Relaxed surfaces of NaN2Ta2C (P-3m1)

Miller indices refer to the conventional cell with roughly a = 3.1 Å, c = 8.1 Å. A slab's termination, or an adsorbate's site, needn't be the most stable one. Unless it was free, the lattice is the bulk crystal's, which may come from another functional.

A (0001) slab (4 C, 8 N, 4 Na and 8 Ta atoms), relaxed in r2SCAN:
24
Lattice="3.1289 0 0 0 5.4195 0 0 0 31.3696" pbc="T T F"
Na 0 5.4 7.6
N 0 1.776 9.212
N 1.564 4.542 9.161
Ta 1.564 0.947 10.227
Ta 0 3.627 10.246
C 1.564 2.718 11.563
C 0 5.409 11.571
Ta 0 1.78 12.855
Ta 1.564 4.491 12.906
N 1.564 0.899 13.969
N 0 3.625 13.966
Na 0 0.014 15.688
Na 1.564 2.695 15.682
N 0 1.811 17.401
N 1.564 4.504 17.404
Ta 1.564 0.929 18.514
Ta 0 3.638 18.463
C 1.564 2.72 19.799
C 0 5.411 19.806
Ta 0 1.763 21.143
Ta 1.564 4.503 21.124
N 1.564 0.934 22.157
N 0 3.588 22.209
Na 1.564 2.729 23.77

A (0001) slab (2 C, 4 N, 2 Na and 4 Ta atoms), relaxed in r2SCAN with the first 4 atoms held:
12
Lattice="3.1289 0 0 -1.5645 2.7097 0 0 0 29.652" pbc="T T F"
N 1.564 0.903 12.25
Na 0 0 13.967
N 0 1.806 15.685
Ta 1.564 0.903 16.773
N 0 1.806 7.551
Ta 1.564 0.903 8.443
C 0 0 9.851
Ta 0 1.806 11.171
C 0 0 18.078
Ta 0 1.806 19.375
N 1.564 0.903 20.51
Na 0 0 22.093

A (01-12) slab (5 C, 10 N, 5 Na and 10 Ta atoms), relaxed in r2SCAN:
30
Lattice="3.1289 0 0 0 9.8581 0 0 0 24.3337" pbc="T T F"
N 1.564 2.038 7.445
Na 0 9.826 7.457
C 1.564 4.916 7.613
Ta 0 3.229 7.75
Ta 0 6.405 7.846
N 1.564 7.837 7.82
N 0 3.354 9.706
Na 1.564 1.415 9.912
C 0 6.372 9.893
Ta 1.564 8.022 9.919
Ta 1.564 4.814 9.984
N 0 9.4 10.055
N 1.564 4.879 11.99
Ta 0 6.384 12.137
Na 0 2.979 12.167
C 1.564 7.908 12.167
Ta 0 9.433 12.196
N 1.564 1.08 12.344
N 0 6.417 14.278
Ta 1.564 1.145 14.35
Na 1.564 4.544 14.422
Ta 1.564 7.795 14.415
C 0 9.445 14.441
N 0 2.605 14.628
N 1.564 7.98 16.514
Ta 0 9.412 16.487
Ta 0 2.73 16.583
C 1.564 1.043 16.721
N 1.564 3.921 16.889
Na 0 5.991 16.877

A (01-13) slab (12 C, 24 N, 12 Na and 24 Ta atoms), relaxed in r2SCAN:
72
Lattice="6.2579 0 0 -1.5645 11.5714 0 0 0 26.4704" pbc="T T F"
Na 4.701 11.177 7.363
N -0.036 9.558 8.011
N 3.174 9.565 8.005
Ta 4.693 8.15 8.277
Ta 1.564 8.226 8.338
C -0.012 6.68 8.402
C 3.143 6.675 8.396
N 0.005 3.834 8.796
N 3.131 3.835 8.823
Ta 1.571 5.051 8.869
Ta 4.696 5.098 8.889
Na 1.59 1.922 9.295
Na 4.681 1.931 9.287
N 0.014 0.065 9.863
N 3.129 0.057 9.954
Ta 3.087 10.147 9.986
Ta 0.045 10.171 9.996
C 1.561 8.602 10.337
C 4.69 8.585 10.306
N 1.565 5.593 10.743
Ta 0.042 7.097 10.706
Ta 3.093 7.103 10.712
N 4.703 5.59 10.776
Na -0.027 3.736 11.341
Na 3.16 3.77 11.355
N 4.689 1.916 11.849
Ta -0.026 0.45 11.898
Ta 3.175 0.565 11.917
N 1.579 1.946 11.884
C -0.029 10.542 12.242
C 3.15 10.56 12.269
Ta 1.565 9.045 12.448
N -0.039 7.572 12.699
N 3.179 7.562 12.693
Ta 4.706 8.982 12.662
Na 4.699 5.696 13.216
Na 1.559 5.726 13.255
Ta 1.552 2.44 13.808
N 0.039 3.85 13.772
N 3.079 3.861 13.777
Ta 4.693 2.377 14.022
C 0.029 0.88 14.228
C 3.108 0.862 14.201
N 1.569 9.506 14.621
N 4.679 9.476 14.587
Ta 3.083 10.857 14.554
Ta 0.026 10.972 14.572
Na 0.027 7.686 15.129
Na 3.098 7.652 15.115
N 1.555 5.832 15.695
N 4.693 5.829 15.728
Ta -0.042 4.325 15.764
Ta 3.165 4.319 15.758
C 4.696 2.82 16.133
C 1.567 2.837 16.165
Ta -0.045 1.252 16.474
Ta 3.171 1.275 16.484
N 3.129 11.365 16.517
N -0.014 11.357 16.607
Na 1.577 9.491 17.183
Na 4.668 9.5 17.175
Ta 1.562 6.324 17.581
Ta 4.687 6.371 17.602
N 3.127 7.587 17.647
N -0.005 7.588 17.675
Ta 4.694 3.197 18.132
C 0.012 4.742 18.068
C 3.115 4.747 18.075
Ta 1.565 3.272 18.194
N 0.036 1.864 18.459
N 3.083 1.857 18.465
Na 1.557 0.245 19.107
